Relaxed structures: AlAs0.625P0.375/AlAs on AlAs0.625P0.375(001)

Each layer is strained to the substrate's lattice, and an alloy is one quasirandom cell.

A superlattice of the two layers (Al48As41P7), relaxed in r2SCAN:
96
Lattice="7.9055 0 0 0 7.9055 0 0 0 33.964" pbc="T T T"
Al 3.953 0 0.674
Al 0 3.964 0.676
Al 3.953 3.952 0.659
Al 0 7.894 0.69
As 1.984 3.962 2.093
As 5.922 3.962 2.093
As 1.983 7.896 2.116
As 5.922 7.896 2.116
Al 1.978 1.987 3.518
Al 5.927 1.987 3.518
Al 2.017 5.917 3.55
Al 5.889 5.917 3.55
As 0 1.997 4.944
As 3.953 1.995 4.944
As 0 5.909 4.939
P 3.953 5.909 4.927
Al 0 7.903 6.33
Al 3.953 7.854 6.28
Al 0 3.957 6.405
Al 3.953 4.003 6.355
P 1.992 3.969 7.72
P 5.913 3.969 7.72
As 1.993 7.891 7.724
As 5.913 7.891 7.724
Al 2.024 2.022 9.077
Al 5.881 2.022 9.077
Al 1.98 5.885 9.122
Al 5.926 5.885 9.122
As 0 1.991 10.457
P 3.953 1.993 10.457
P 0 5.911 10.453
P 3.953 5.913 10.456
Al 3.953 3.955 11.805
Al 0 7.854 11.818
Al 3.953 7.903 11.773
Al 0 4.001 11.851
As 1.992 7.888 13.228
As 5.913 7.888 13.228
As 1.992 3.97 13.252
As 5.913 3.97 13.252
Al 1.978 1.97 14.64
Al 5.927 1.97 14.64
Al 2.031 5.934 14.695
Al 5.874 5.934 14.695
As 0 1.973 16.068
As 3.953 1.973 16.071
As 0 5.933 16.066
P 3.953 5.933 16.089
Al 0 3.956 17.491
Al 3.953 3.989 17.461
Al 0 7.902 17.497
Al 3.953 7.87 17.468
As 1.985 3.959 18.907
As 5.921 3.959 18.907
As 1.985 7.899 18.911
As 5.921 7.899 18.911
Al 1.985 1.977 20.332
Al 5.921 1.977 20.332
Al 1.977 5.928 20.345
Al 5.928 5.928 20.345
As 0 1.977 21.757
As 3.953 1.977 21.772
As 0 5.929 21.772
As 3.953 5.929 21.775
Al 0 0.003 23.196
Al 3.953 0.001 23.202
Al 0 3.95 23.197
Al 3.953 3.952 23.202
As 1.975 0.001 24.629
As 5.93 0.001 24.629
As 1.975 3.952 24.629
As 5.93 3.952 24.629
Al 1.976 1.977 26.06
Al 5.929 1.977 26.06
Al 1.976 5.929 26.059
Al 5.93 5.929 26.059
As 0 1.977 27.489
As 3.953 1.977 27.489
As 0 5.928 27.489
As 3.953 5.928 27.49
Al 0 0 28.916
Al 3.953 0.001 28.918
Al 0 3.953 28.919
Al 3.953 3.951 28.921
As 1.975 0.002 30.347
As 5.931 0.002 30.347
As 1.975 3.95 30.351
As 5.931 3.95 30.351
Al 1.97 1.974 31.784
Al 5.936 1.974 31.784
Al 1.976 5.931 31.774
Al 5.929 5.931 31.774
As 0 1.973 33.226
As 3.953 1.972 33.203
As 0 5.933 33.203
As 3.953 5.933 33.202
